Relaxed structures: Fd-3m NdMg2(110) on R-3c AlF3(11-20)

2 cells of NdMg2(110) on 3 of AlF3(11-20), with [001] along [1-102]; the film is strained by +2.0% and −4.0% in the plane and +1.2% along its normal. The learned potential PET-MAD placed the film on the substrate, for up to three pairs of terminations. DFT then relaxed up to 6 Å on each side of the interface, with the rest of the substrate held and the rest of the film rigid, and the same atoms of each slab alone.

The interface (48 Al, 144 F, 32 Mg and 16 Nd atoms), relaxed in r2SCAN+rVV10:
240
Lattice="5.3924 6.9142 0 -9.5984 6.9142 0 0 0 46.08" pbc="T T F"
F -1.768 2.94 7.117
F -6.369 9.854 7.117
F -1.372 9.854 7.117
F -7.986 7.416 7.295
F -2.989 7.416 7.295
F 2.008 7.416 7.295
F -7.168 5.192 8.155
F -2.171 5.192 8.155
F 2.826 5.192 8.155
Al -2.268 3.441 8.595
Al -7.149 6.933 8.632
Al -2.152 6.933 8.632
Al 2.845 6.932 8.632
Al -6.869 10.355 8.595
Al -1.872 10.355 8.595
F -2.352 1.727 9.238
F -6.953 8.642 9.238
F -1.956 8.642 9.238
F -3.816 3.756 9.414
F 1.181 3.756 9.414
F -5.569 6.61 9.417
F -0.572 6.61 9.417
F 4.425 6.61 9.417
F -3.421 10.67 9.414
F -1.231 3.814 9.974
F -8.137 6.534 10.037
F -3.14 6.534 10.037
F 1.857 6.534 10.037
F -5.833 10.729 9.974
F -0.836 10.729 9.974
F 0.115 1.722 10.477
F -4.487 8.636 10.477
F 0.51 8.636 10.477
Al -4.775 3.446 10.937
Al 0.222 3.445 10.937
Al -4.624 6.916 10.946
Al 0.373 6.916 10.946
Al 5.37 6.916 10.946
Al -4.38 10.36 10.937
F -4.708 5.179 11.41
F 0.289 5.179 11.41
F -4.312 12.094 11.41
F -3.289 3.12 11.878
F 1.708 3.12 11.878
F -6.114 7.252 11.878
F -1.117 7.252 11.878
F 3.88 7.252 11.878
F -2.893 10.034 11.878
F -0.806 3.11 12.387
F -8.607 7.254 12.407
F -3.61 7.254 12.407
F 1.387 7.254 12.407
F -5.407 10.025 12.387
F -0.41 10.025 12.387
F -7.199 5.186 12.863
F -2.202 5.186 12.863
F 2.795 5.186 12.863
Al -2.301 3.457 13.348
Al 2.696 3.457 13.348
Al -7.1 6.914 13.348
Al -2.103 6.914 13.348
Al 2.894 6.914 13.348
Al -1.905 10.371 13.348
F -2.4 1.729 13.832
F -7.001 8.643 13.832
F -2.004 8.643 13.832
F -3.782 3.806 14.304
F 1.214 3.806 14.304
F -5.618 6.565 14.304
F -0.621 6.565 14.304
F 4.376 6.565 14.304
F -3.387 10.721 14.304
F -1.284 3.806 14.789
F -8.117 6.565 14.789
F -3.12 6.565 14.789
F 1.877 6.565 14.789
F -5.886 10.721 14.789
F -0.889 10.721 14.789
F 0.099 1.729 15.261
F -4.503 8.643 15.261
F 0.494 8.643 15.261
Al 0 0 15.745
Al -4.799 3.457 15.745
Al 0.198 3.457 15.745
Al -4.601 6.914 15.745
Al 0.395 6.914 15.745
Al -4.404 10.371 15.745
F -4.7 5.186 16.23
F 0.297 5.186 16.23
F -4.305 12.1 16.23
F -3.317 3.108 16.702
F 1.679 3.108 16.702
F -6.083 7.263 16.702
F -1.086 7.263 16.702
F 3.911 7.263 16.702
F -2.922 10.022 16.702
F -0.819 3.108 17.186
F -8.582 7.263 17.186
F -3.585 7.263 17.186
F 1.412 7.263 17.186
F -5.42 10.022 17.186
F -0.424 10.022 17.186
F -7.199 5.186 17.658
F -2.202 5.186 17.658
F 2.795 5.186 17.658
Al -2.301 3.457 18.143
Al 2.696 3.457 18.143
Al -7.1 6.914 18.143
Al -2.103 6.914 18.143
Al 2.894 6.914 18.143
Al -1.905 10.371 18.143
F -2.4 1.729 18.627
F -7.001 8.643 18.627
F -2.004 8.643 18.627
F -3.782 3.806 19.099
F 1.214 3.806 19.099
F -5.618 6.565 19.099
F -0.621 6.565 19.099
F 4.376 6.565 19.099
F -3.387 10.721 19.099
F -1.284 3.806 19.584
F -8.117 6.565 19.584
F -3.12 6.565 19.584
F 1.877 6.565 19.584
F -5.886 10.721 19.584
F -0.889 10.721 19.584
F 0.099 1.728 20.056
F -4.503 8.643 20.056
F 0.494 8.643 20.056
Al 0 0 20.54
Al -4.799 3.457 20.54
Al 0.198 3.457 20.54
Al -4.601 6.914 20.54
Al 0.395 6.914 20.54
Al -4.404 10.371 20.54
F -4.704 5.185 21.025
F 0.305 5.181 21.024
F -4.307 12.102 21.029
F -3.315 3.108 21.497
F 1.672 3.092 21.522
F -1.073 7.232 21.54
F -6.073 7.277 21.487
F 3.888 7.278 21.469
F -2.922 10.013 21.474
F -0.817 3.105 21.991
F -3.563 7.228 22.005
F -8.569 7.269 21.999
F 1.382 7.287 21.971
F -5.402 10.008 21.97
F -0.447 10.056 21.991
F 2.759 5.17 22.355
F -7.214 5.207 22.46
F -2.18 5.168 22.549
Al -2.303 3.424 22.931
Al -7.036 6.93 22.938
Al 2.826 6.88 22.894
Al -6.846 10.385 22.934
Al -1.994 10.383 22.944
Al -2.064 6.915 23.025
F 2.975 8.604 23.387
F -6.957 8.66 23.422
F -2.01 8.658 23.444
F 4.352 6.484 23.746
F -3.764 3.781 23.93
F 1.284 3.881 23.915
F -5.57 6.579 23.927
F -3.434 10.718 23.927
F -0.608 6.567 24.024
F 0.165 1.725 24.387
F -1.347 3.692 24.444
F 1.882 6.495 24.363
F -8.005 6.639 24.43
F -5.887 10.765 24.391
F -0.967 10.787 24.358
F -3.106 6.612 24.476
F 0.542 8.647 24.81
Al -0.01 0.055 25.03
F -4.527 8.672 24.993
Al 0.224 3.358 25.181
Al 0.466 10.335 25.197
Al -4.582 6.963 25.446
Al 0.494 6.913 25.57
Al -4.46 10.441 25.563
F -4.625 5.095 25.798
F -4.225 12.306 25.775
F 0.1 4.957 25.93
F -0.921 0.728 26.302
F -2.845 10.195 26.301
F -6.1 7.054 26.384
F -1.135 7.273 26.401
F 1.069 2.593 26.49
F -0.218 10.04 26.766
Mg -0.714 8.532 28.046
Nd -1.551 5.338 28.096
Nd -6.391 8.803 28.127
Mg 1.765 6.979 28.152
Mg -3.247 10.303 28.233
Mg -5.588 11.983 28.161
Nd -5.313 5.22 28.293
Nd -0.554 1.772 28.427
Mg -8.374 6.087 29.637
Mg -3.384 7.74 29.58
Mg -3.54 2.654 29.658
Mg 1.431 4.415 29.739
Nd 3.543 6.816 31.117
Nd -0.282 7.085 31.149
Nd -1.322 10.309 31.109
Mg 1.362 1.791 31.227
Mg -3.447 5.233 31.183
Mg -5.85 6.965 31.183
Mg -1.054 3.555 31.252
Nd -5.003 10.419 31.285
Mg -3.603 2.646 32.724
Mg -8.377 6.103 32.723
Mg -3.287 7.803 32.75
Mg 1.513 4.384 32.761
Nd -0.522 1.881 34.286
Nd -1.539 5.162 34.282
Mg 4.065 5.247 34.266
Nd -5.321 5.338 34.286
Mg 1.668 6.977 34.267
Nd -6.338 8.619 34.282
Mg -0.734 8.705 34.266
Mg -3.131 10.434 34.267
Mg -3.582 2.638 35.821
Mg 1.524 4.396 35.821
Mg -8.381 6.095 35.821
Mg -3.275 7.853 35.821
Mg 1.362 1.787 37.389
Mg -1.033 3.522 37.42
Mg -3.437 5.244 37.389
Nd 3.554 6.867 37.363
Mg -5.832 6.979 37.42
Nd -0.225 7.079 37.365
Nd -1.246 10.324 37.363
Nd -5.024 10.536 37.365
Mg 1.566 4.494 38.872
Mg -3.233 7.951 38.872
Mg 1.769 9.445 38.871
Mg -3.03 12.902 38.871

The strained slab of Fd-3m NdMg2(110) alone (32 Mg and 16 Nd atoms), relaxed in r2SCAN+rVV10:
48
Lattice="5.3924 6.9142 0 -9.5984 6.9142 0 0 0 24" pbc="T T F"
Mg 4.085 5.397 6.715
Mg 1.689 7.127 6.697
Mg -0.709 8.855 6.718
Mg -3.111 10.583 6.691
Nd -0.542 1.896 6.832
Nd -5.333 5.339 6.843
Nd -1.472 5.444 6.838
Nd -6.281 8.911 6.843
Mg -3.512 2.834 8.11
Mg 1.498 4.503 8.108
Mg -8.314 6.292 8.107
Mg -3.3 7.96 8.107
Mg 1.39 1.94 9.701
Mg -1.008 3.668 9.709
Mg -3.406 5.398 9.702
Mg -5.807 7.127 9.711
Nd 3.577 7.067 9.667
Nd -0.199 7.184 9.665
Nd -1.219 10.536 9.658
Nd -5.002 10.635 9.657
Mg -3.559 2.805 11.236
Mg 1.543 4.534 11.234
Mg -8.36 6.263 11.235
Mg -3.253 7.992 11.233
Nd -0.499 2.03 12.777
Nd -1.516 5.311 12.773
Mg 4.088 5.396 12.757
Nd -5.298 5.487 12.777
Mg 1.691 7.126 12.758
Nd -6.315 8.768 12.773
Mg -0.711 8.854 12.757
Mg -3.108 10.583 12.758
Mg -3.559 2.787 14.312
Mg 1.547 4.545 14.312
Mg -8.358 6.244 14.312
Mg -3.252 8.002 14.312
Mg 1.385 1.936 15.881
Mg -1.01 3.671 15.911
Mg -3.414 5.393 15.881
Nd 3.577 7.016 15.854
Mg -5.809 7.128 15.911
Nd -0.202 7.228 15.856
Nd -1.223 10.473 15.854
Nd -5.001 10.685 15.856
Mg -3.6 2.68 17.363
Mg 1.589 4.643 17.364
Mg -8.399 6.137 17.363
Mg -3.21 8.1 17.364

The interface (48 Al, 144 F, 32 Mg and 16 Nd atoms), relaxed in r2SCAN+rVV10:
240
Lattice="5.3924 6.9142 0 -9.5984 6.9142 0 0 0 46.08" pbc="T T F"
F -1.768 2.94 6.947
F -6.369 9.854 6.947
F -1.372 9.854 6.947
F -7.986 7.416 7.124
F -2.989 7.416 7.124
F 2.008 7.416 7.124
F -7.168 5.192 7.985
F -2.171 5.192 7.985
F 2.826 5.192 7.985
Al -2.268 3.441 8.425
Al -6.869 10.355 8.425
Al -1.872 10.355 8.425
Al -7.149 6.933 8.461
Al -2.152 6.933 8.461
Al 2.845 6.932 8.461
F -2.352 1.727 9.067
F -6.953 8.642 9.067
F -1.956 8.642 9.067
F -3.816 3.756 9.244
F 1.181 3.756 9.244
F -5.569 6.61 9.246
F -0.572 6.61 9.246
F 4.425 6.61 9.246
F -3.421 10.67 9.244
F -1.231 3.814 9.803
F -5.833 10.729 9.803
F -0.836 10.729 9.803
F -8.137 6.534 9.867
F -3.14 6.534 9.867
F 1.857 6.534 9.867
F 0.115 1.722 10.306
F -4.487 8.636 10.306
F 0.51 8.636 10.306
Al -4.775 3.446 10.766
Al 0.222 3.445 10.766
Al -4.624 6.916 10.775
Al 0.373 6.916 10.775
Al 5.37 6.916 10.775
Al -4.38 10.36 10.766
F -4.708 5.179 11.24
F 0.289 5.179 11.24
F -4.312 12.094 11.24
F -3.289 3.12 11.708
F 1.708 3.12 11.708
F -6.114 7.252 11.708
F -1.117 7.252 11.708
F 3.88 7.252 11.708
F -2.893 10.034 11.708
F -0.806 3.11 12.216
F -8.607 7.254 12.237
F -3.61 7.254 12.237
F 1.387 7.254 12.237
F -5.407 10.025 12.216
F -0.41 10.025 12.216
F -7.199 5.186 12.693
F -2.202 5.186 12.693
F 2.795 5.186 12.693
Al -2.301 3.457 13.177
Al 2.696 3.457 13.177
Al -7.1 6.914 13.177
Al -2.103 6.914 13.177
Al 2.894 6.914 13.177
Al -1.905 10.371 13.177
F -2.4 1.729 13.662
F -7.001 8.643 13.662
F -2.004 8.643 13.662
F -3.782 3.806 14.134
F 1.214 3.806 14.134
F -5.618 6.565 14.134
F -0.621 6.565 14.134
F 4.376 6.565 14.134
F -3.387 10.721 14.134
F -1.284 3.806 14.618
F -8.117 6.565 14.618
F -3.12 6.565 14.618
F 1.877 6.565 14.618
F -5.886 10.721 14.618
F -0.889 10.721 14.618
F 0.099 1.729 15.09
F -4.503 8.643 15.09
F 0.494 8.643 15.09
Al 0 0 15.575
Al -4.799 3.457 15.575
Al 0.198 3.457 15.575
Al -4.601 6.914 15.575
Al 0.395 6.914 15.575
Al -4.404 10.371 15.575
F -4.7 5.186 16.059
F 0.297 5.186 16.059
F -4.305 12.1 16.059
F -3.317 3.108 16.531
F 1.679 3.108 16.531
F -6.083 7.263 16.531
F -1.086 7.263 16.531
F 3.911 7.263 16.531
F -2.922 10.022 16.531
F -0.819 3.108 17.016
F -8.582 7.263 17.016
F -3.585 7.263 17.016
F 1.412 7.263 17.016
F -5.42 10.022 17.016
F -0.424 10.022 17.016
F -7.199 5.186 17.488
F -2.202 5.186 17.488
F 2.795 5.186 17.488
Al -2.301 3.457 17.972
Al 2.696 3.457 17.972
Al -7.1 6.914 17.972
Al -2.103 6.914 17.972
Al 2.894 6.914 17.972
Al -1.905 10.371 17.972
F -2.4 1.729 18.457
F -7.001 8.643 18.457
F -2.004 8.643 18.457
F -3.782 3.806 18.929
F 1.214 3.806 18.929
F -5.618 6.565 18.929
F -0.621 6.565 18.929
F 4.376 6.565 18.929
F -3.387 10.721 18.929
F -1.284 3.806 19.413
F -8.117 6.565 19.413
F -3.12 6.565 19.413
F 1.877 6.565 19.413
F -5.886 10.721 19.413
F -0.889 10.721 19.413
F 0.099 1.728 19.885
F -4.503 8.643 19.885
F 0.494 8.643 19.885
Al 0 0 20.37
Al -4.799 3.457 20.37
Al 0.198 3.457 20.37
Al -4.601 6.914 20.37
Al 0.395 6.914 20.37
Al -4.404 10.371 20.37
F -4.691 5.185 20.853
F 0.298 5.191 20.855
F -4.305 12.101 20.859
F -3.327 3.102 21.349
F -6.088 7.271 21.296
F -1.101 7.266 21.307
F 3.917 7.261 21.33
F -2.932 9.997 21.304
F 1.665 3.142 21.367
F -0.813 3.101 21.801
F -8.585 7.23 21.837
F -3.613 7.269 21.812
F 1.423 7.27 21.825
F -5.437 10.045 21.813
F -0.437 10.032 21.822
F -2.206 5.182 22.22
F -1.808 12.086 22.259
F 2.789 5.203 22.355
Al -1.974 10.36 22.748
Al -2.258 3.476 22.754
Al -7.033 6.901 22.76
Al -2.15 6.905 22.75
Al 2.924 6.931 22.761
Al 2.682 3.455 22.853
F -2.362 1.749 23.242
F -1.991 8.624 23.24
F -7.003 8.62 23.255
F -0.6 6.52 23.636
F -5.573 6.548 23.703
F -3.405 10.746 23.739
F 1.187 3.785 23.812
F -3.701 3.864 23.781
F 4.371 6.575 23.801
F -1.267 3.865 24.198
F -8.045 6.53 24.223
F -3.07 6.492 24.225
F -0.994 10.676 24.213
F 1.981 6.629 24.269
F -5.86 10.693 24.262
F 0.589 8.687 24.427
F -4.405 8.597 24.491
F 0.016 1.703 24.752
Al 0.421 6.991 24.955
Al 0.505 10.42 24.998
Al -9.48 6.886 25.104
Al -4.63 6.987 25.334
Al -4.313 10.232 25.279
Al 0.073 3.456 25.37
F -4.902 5.148 25.617
F 0.444 5.364 25.684
F -4.286 12.116 25.688
F -6.277 7.467 25.96
F -0.767 7.472 26.13
F 1.66 3.196 26.171
F -2.796 9.938 26.159
F 0.548 9.798 26.574
F -9.23 7.25 26.78
Mg -2.112 6.143 26.924
Mg -6.396 9.212 26.934
Mg -1.833 3.333 28.119
Nd 1.179 4.878 28.323
Nd -3.541 8.688 28.274
Nd -4.656 11.936 28.36
Mg 0.403 1.496 28.523
Nd 0.164 8.494 28.53
Mg -4.3 5.121 28.557
Mg -6.694 6.745 28.752
Mg 3.176 7.577 29.771
Mg -1.746 5.909 29.862
Mg -6.594 9.374 29.909
Mg -1.543 11.053 29.937
Nd -3.799 3.321 31.334
Nd -0.091 3.214 31.425
Mg 3.091 5.016 31.411
Mg 0.728 6.726 31.447
Mg -4.079 10.208 31.427
Nd -8.725 6.704 31.485
Mg -1.687 8.471 31.469
Nd -4.817 6.734 31.55
Mg -1.815 5.877 32.958
Mg 3.276 7.605 32.957
Mg -6.614 9.334 32.958
Mg -1.523 11.062 32.957
Mg 0.442 1.559 34.518
Mg -1.953 3.298 34.524
Mg -4.357 5.016 34.518
Mg -6.753 6.755 34.524
Nd 0.221 8.383 34.531
Nd -4.578 11.84 34.531
Nd 1.222 5.081 34.579
Nd -3.578 8.538 34.579
Mg 3.314 7.644 36.051
Mg -1.485 11.101 36.051
Mg -1.818 5.856 36.156
Mg -6.617 9.313 36.156
Nd -0.059 3.216 37.563
Nd -3.849 3.399 37.601
Mg 3.147 5.045 37.624
Nd -4.858 6.673 37.563
Mg 0.778 6.81 37.614
Nd -8.648 6.856 37.601
Mg -1.652 8.502 37.624
Mg -4.021 10.268 37.614
Mg 3.362 7.751 39.09
Mg -1.437 11.208 39.09

The strained slab of Fd-3m NdMg2(110) alone (32 Mg and 16 Nd atoms), relaxed in r2SCAN+rVV10:
48
Lattice="5.3924 6.9142 0 -9.5984 6.9142 0 0 0 25.6" pbc="T T F"
Mg -1.68 5.957 6.747
Mg -6.479 9.414 6.747
Mg -1.935 3.218 8.15
Mg -6.734 6.676 8.15
Mg 0.497 1.53 8.164
Mg -4.303 4.987 8.164
Nd 1.257 4.96 8.327
Nd -3.542 8.418 8.327
Nd 0.248 8.433 8.37
Nd -4.551 11.891 8.37
Mg 3.313 7.578 9.686
Mg -1.486 11.035 9.686
Mg -1.751 5.852 9.768
Mg -6.551 9.309 9.768
Nd -3.811 3.296 11.22
Nd -8.61 6.753 11.22
Nd -0.031 3.21 11.253
Mg 3.17 4.994 11.281
Nd -4.83 6.668 11.253
Mg 0.775 6.717 11.289
Mg -1.629 8.451 11.281
Mg -4.024 10.174 11.289
Mg -1.779 5.848 12.793
Mg 3.312 7.575 12.792
Mg -6.578 9.305 12.793
Mg -1.487 11.032 12.792
Mg 0.478 1.529 14.353
Mg -1.917 3.268 14.359
Mg -4.321 4.986 14.353
Nd 1.258 5.052 14.414
Mg -6.716 6.725 14.359
Nd 0.258 8.353 14.366
Nd -3.541 8.509 14.414
Nd -4.542 11.81 14.366
Mg 3.35 7.615 15.886
Mg -1.449 11.072 15.886
Mg -1.782 5.826 15.991
Mg -6.581 9.283 15.991
Nd -0.023 3.186 17.398
Nd -3.813 3.369 17.436
Nd -4.822 6.644 17.398
Nd -8.612 6.827 17.436
Mg 0.815 6.781 17.449
Mg -3.985 10.238 17.449
Mg 3.183 5.016 17.459
Mg -1.616 8.473 17.459
Mg 3.398 7.721 18.925
Mg -1.401 11.178 18.925

The interface (48 Al, 144 F, 32 Mg and 16 Nd atoms), relaxed in r2SCAN+rVV10:
240
Lattice="5.3924 6.9142 0 -9.5984 6.9142 0 0 0 44.8" pbc="T T F"
F -1.768 2.94 7.008
F -6.369 9.854 7.008
F -1.372 9.854 7.008
F -7.986 7.416 7.186
F -2.989 7.416 7.186
F 2.008 7.416 7.186
F -7.168 5.192 8.046
F -2.171 5.192 8.046
F 2.826 5.192 8.046
Al -2.268 3.441 8.486
Al -7.149 6.933 8.522
Al -2.152 6.933 8.522
Al 2.845 6.932 8.522
Al -6.869 10.355 8.486
Al -1.872 10.355 8.486
F -2.352 1.727 9.129
F -6.953 8.642 9.129
F -1.956 8.642 9.129
F -3.816 3.756 9.305
F 1.181 3.756 9.305
F -5.569 6.61 9.307
F -0.572 6.61 9.307
F 4.425 6.61 9.307
F -3.421 10.67 9.305
F -1.231 3.814 9.865
F -8.137 6.534 9.928
F -3.14 6.534 9.928
F 1.857 6.534 9.928
F -5.833 10.729 9.865
F -0.836 10.729 9.865
F 0.115 1.722 10.367
F -4.487 8.636 10.367
F 0.51 8.636 10.367
Al -4.775 3.446 10.827
Al 0.222 3.445 10.827
Al -4.624 6.916 10.837
Al 0.373 6.916 10.837
Al 5.37 6.916 10.837
Al -4.38 10.36 10.827
F -4.708 5.179 11.301
F 0.289 5.179 11.301
F -4.312 12.094 11.301
F -3.289 3.12 11.769
F 1.708 3.12 11.769
F -6.114 7.252 11.769
F -1.117 7.252 11.769
F 3.88 7.252 11.769
F -2.893 10.034 11.769
F -0.806 3.11 12.277
F -8.607 7.254 12.298
F -3.61 7.254 12.298
F 1.387 7.254 12.298
F -5.407 10.025 12.277
F -0.41 10.025 12.277
F -7.199 5.186 12.754
F -2.202 5.186 12.754
F 2.795 5.186 12.754
Al -2.301 3.457 13.238
Al 2.696 3.457 13.238
Al -7.1 6.914 13.238
Al -2.103 6.914 13.238
Al 2.894 6.914 13.238
Al -1.905 10.371 13.238
F -2.4 1.729 13.723
F -7.001 8.643 13.723
F -2.004 8.643 13.723
F -3.782 3.806 14.195
F 1.214 3.806 14.195
F -5.618 6.565 14.195
F -0.621 6.565 14.195
F 4.376 6.565 14.195
F -3.387 10.721 14.195
F -1.284 3.806 14.679
F -8.117 6.565 14.679
F -3.12 6.565 14.679
F 1.877 6.565 14.679
F -5.886 10.721 14.679
F -0.889 10.721 14.679
F 0.099 1.729 15.151
F -4.503 8.643 15.151
F 0.494 8.643 15.151
Al 0 0 15.636
Al -4.799 3.457 15.636
Al 0.198 3.457 15.636
Al -4.601 6.914 15.636
Al 0.395 6.914 15.636
Al -4.404 10.371 15.636
F -4.7 5.186 16.12
F 0.297 5.186 16.12
F -4.305 12.1 16.12
F -3.317 3.108 16.593
F 1.679 3.108 16.593
F -6.083 7.263 16.593
F -1.086 7.263 16.593
F 3.911 7.263 16.593
F -2.922 10.022 16.593
F -0.819 3.108 17.077
F -8.582 7.263 17.077
F -3.585 7.263 17.077
F 1.412 7.263 17.077
F -5.42 10.022 17.077
F -0.424 10.022 17.077
F -7.199 5.186 17.549
F -2.202 5.186 17.549
F 2.795 5.186 17.549
Al -2.301 3.457 18.034
Al 2.696 3.457 18.034
Al -7.1 6.914 18.034
Al -2.103 6.914 18.034
Al 2.894 6.914 18.034
Al -1.905 10.371 18.034
F -2.4 1.729 18.518
F -7.001 8.643 18.518
F -2.004 8.643 18.518
F -3.782 3.806 18.99
F 1.214 3.806 18.99
F -5.618 6.565 18.99
F -0.621 6.565 18.99
F 4.376 6.565 18.99
F -3.387 10.721 18.99
F -1.284 3.806 19.474
F -8.117 6.565 19.474
F -3.12 6.565 19.474
F 1.877 6.565 19.474
F -5.886 10.721 19.474
F -0.889 10.721 19.474
F 0.099 1.728 19.947
F -4.503 8.643 19.947
F 0.494 8.643 19.947
Al 0 0 20.431
Al -4.799 3.457 20.431
Al 0.198 3.457 20.431
Al -4.601 6.914 20.431
Al 0.395 6.914 20.431
Al -4.404 10.371 20.431
F -4.703 5.186 20.908
F 0.307 5.183 20.915
F -4.298 12.101 20.913
F -3.307 3.088 21.359
F 1.678 3.105 21.394
F -6.091 7.281 21.368
F -1.079 7.267 21.394
F 3.914 7.274 21.393
F -2.925 10.029 21.392
F -0.816 3.104 21.881
F -3.583 7.25 21.88
F -8.58 7.261 21.879
F 1.421 7.259 21.872
F -5.434 10.02 21.867
F -0.427 10.043 21.88
F -2.182 5.184 22.336
F 2.791 5.187 22.348
F -1.834 12.102 22.339
Al -2.326 3.457 22.808
Al 2.695 3.464 22.834
Al -7.076 6.913 22.816
Al -2.092 6.914 22.846
Al 2.897 6.911 22.835
Al -1.916 10.372 22.849
F -2.387 1.724 23.326
F -2.006 8.642 23.313
F -7.017 8.65 23.324
F -3.798 3.83 23.737
F -5.599 6.538 23.738
F 1.164 3.825 23.761
F 4.421 6.548 23.77
F -0.613 6.553 23.803
F -3.396 10.737 23.805
F -1.326 3.779 24.29
F 1.898 6.541 24.292
F -8.08 6.592 24.297
F -3.081 6.552 24.317
F -5.908 10.743 24.295
F -0.928 10.743 24.32
F -4.473 8.617 24.492
F 0.473 8.671 24.492
F 0.096 1.731 24.906
Al 0.157 3.513 25.204
Al -4.167 13.775 25.216
Al -4.66 6.984 25.252
Al 0.403 7.049 25.264
Al -4.411 10.239 25.265
Al 0.652 10.304 25.252
F -4.702 5.188 25.632
F 0.054 5.247 25.761
F -4.062 12.036 25.762
F -3.172 2.88 25.972
F -6.228 7.487 25.978
F -1.142 7.482 26.126
F -2.868 9.8 26.126
F 1.621 3.475 26.177
F 3.961 6.895 26.179
Mg -2.359 6.208 26.937
Mg 2.607 8.062 26.896
Mg -6.62 9.223 26.895
Mg -1.651 11.075 26.936
Mg 0.096 1.726 28.445
Nd 0.9 5.18 28.372
Nd -0.138 8.587 28.422
Nd -3.874 8.697 28.42
Nd -4.911 12.103 28.373
Mg -2.13 3.546 28.565
Mg -4.702 5.184 28.56
Mg -7.276 6.822 28.558
Mg 2.934 7.775 29.926
Mg -6.947 9.506 29.925
Mg -2.102 6.089 29.955
Mg -1.911 11.195 29.954
Nd -4.136 3.503 31.517
Mg 2.792 5.184 31.491
Nd -5.271 6.867 31.515
Mg 0.409 6.912 31.516
Mg -2.007 8.641 31.522
Mg -4.422 10.37 31.515
Nd -0.343 3.404 31.586
Nd -9.062 6.963 31.585
Mg -2.152 6.049 33.034
Mg 2.939 7.777 33.033
Mg -6.951 9.507 33.034
Mg -1.86 11.234 33.033
Mg 0.093 1.723 34.575
Mg -2.302 3.457 34.581
Mg -4.706 5.18 34.575
Mg -7.102 6.914 34.581
Nd 0.873 5.203 34.654
Nd -0.091 8.62 34.65
Nd -3.927 8.66 34.654
Nd -4.89 12.077 34.65
Mg -2.174 5.981 36.197
Mg 2.957 7.843 36.194
Mg -6.973 9.438 36.197
Mg -1.842 11.301 36.194
Nd -0.352 3.388 37.542
Nd -4.261 3.522 37.549
Nd -5.151 6.845 37.542
Nd -9.06 6.979 37.549
Mg 2.785 5.187 37.602
Mg 0.389 6.918 37.602
Mg -2.015 8.644 37.602
Mg -4.41 10.375 37.602

The strained slab of Fd-3m NdMg2(110) alone (32 Mg and 16 Nd atoms), relaxed in r2SCAN+rVV10:
48
Lattice="5.3924 6.9142 0 -9.5984 6.9142 0 0 0 24" pbc="T T F"
Mg -1.951 6.333 6.697
Mg 2.74 7.492 6.697
Mg -6.751 9.789 6.698
Mg -2.059 10.95 6.697
Mg 0.098 1.727 8.018
Mg -4.701 5.184 8.018
Mg -2.301 3.456 8.059
Mg -7.101 6.913 8.059
Nd 0.888 5.154 8.41
Nd -3.912 8.612 8.41
Nd -0.097 8.671 8.411
Nd -4.896 12.127 8.411
Mg -2.151 6.027 9.744
Mg 2.942 7.8 9.744
Mg -6.95 9.483 9.744
Mg -1.857 11.257 9.744
Nd -0.454 3.358 11.233
Nd -4.146 3.553 11.232
Nd -5.253 6.816 11.233
Nd -8.946 7.011 11.232
Mg 2.795 5.185 11.317
Mg 0.396 6.913 11.34
Mg -2.004 8.642 11.317
Mg -4.403 10.37 11.341
Mg -2.148 6.051 12.795
Mg 2.943 7.778 12.794
Mg -6.947 9.508 12.795
Mg -1.856 11.235 12.794
Mg 0.097 1.724 14.336
Mg -2.299 3.458 14.343
Mg -4.702 5.181 14.336
Mg -7.098 6.915 14.343
Nd 0.876 5.204 14.415
Nd -0.087 8.621 14.412
Nd -3.923 8.661 14.415
Nd -4.887 12.078 14.412
Mg -2.17 5.982 15.958
Mg 2.961 7.845 15.955
Mg -6.969 9.439 15.958
Mg -1.838 11.302 15.955
Nd -0.348 3.389 17.303
Nd -4.257 3.523 17.31
Nd -5.147 6.846 17.303
Nd -9.056 6.98 17.31
Mg 2.788 5.189 17.364
Mg 0.393 6.919 17.363
Mg -2.011 8.646 17.364
Mg -4.407 10.376 17.363
